Relaxed crystal structures

GaAl (Cmc21), relaxed in r2SCAN:
{"group": "Cmc2_1", "cell": {"a": 4.364, "b": 7.757, "c": 4.591}, "sites": [["Al", "4a", 0, 0.9023, 0.081], ["Ga", "4a", 0, 0.4081, 0.421]]}

GaAl (C2/m), relaxed in r2SCAN:
{"group": "C2/m", "cell": {"a": 7.752, "b": 4.459, "c": 4.547, "beta": 90.68}, "sites": [["Ga", "4i", 0.1545, 0, 0.0855], ["Al", "4i", 0.3424, 0, 0.584]]}

GaAl (Aem2), relaxed in r2SCAN:
{"group": "Aem2", "cell": {"a": 4.551, "b": 4.421, "c": 7.742}, "sites": [["Al", "4c", 0.8218, 0.25, 0.155], ["Ga", "4c", 0.676, 0.25, 0.8422]]}

GaAl (P-3m1), relaxed in r2SCAN:
{"group": "P-3m1", "cell": {"a": 2.873, "c": 9.457}, "sites": [["Ga", "2c", 0, 0, 0.1392], ["Al", "2d", "1/3", "2/3", 0.3798]]}

GaAl2 (R-3m), relaxed in r2SCAN:
{"group": "R-3m", "cell": {"a": 2.856, "c": 42.257}, "sites": [["Ga", "6c", 0, 0, 0.031], ["Al", "6c", 0, 0, 0.4186], ["Al", "6c", 0, 0, 0.8062]]}

GaAl2 (I4/mmm), relaxed in r2SCAN:
{"group": "I4/mmm", "cell": {"a": 2.857, "c": 24.674}, "sites": [["Ga", "4e", 0, 0, 0.0515], ["Al", "4e", 0, 0, 0.6297], ["Al", "4e", 0, 0, 0.2098]]}

Ga2Al3 (P4/mmm), relaxed in r2SCAN:
{"group": "P4/mmm", "cell": {"a": 2.882, "c": 10.205}, "sites": [["Al", "1a", 0, 0, 0], ["Al", "2h", 0.5, 0.5, 0.1906], ["Ga", "2g", 0, 0, 0.3759]]}

GaAl (I4/mmm), relaxed in r2SCAN:
{"group": "I4/mmm", "cell": {"a": 2.839, "c": 17.021}, "sites": [["Ga", "4e", 0, 0, 0.0752], ["Al", "4e", 0, 0, 0.6909]]}

GaAl (I4/mmm), relaxed in PBEsol:
{"group": "I4/mmm", "cell": {"a": 2.842, "c": 17.032}, "sites": [["Ga", "4e", 0, 0, 0.0751], ["Al", "4e", 0, 0, 0.6909]]}
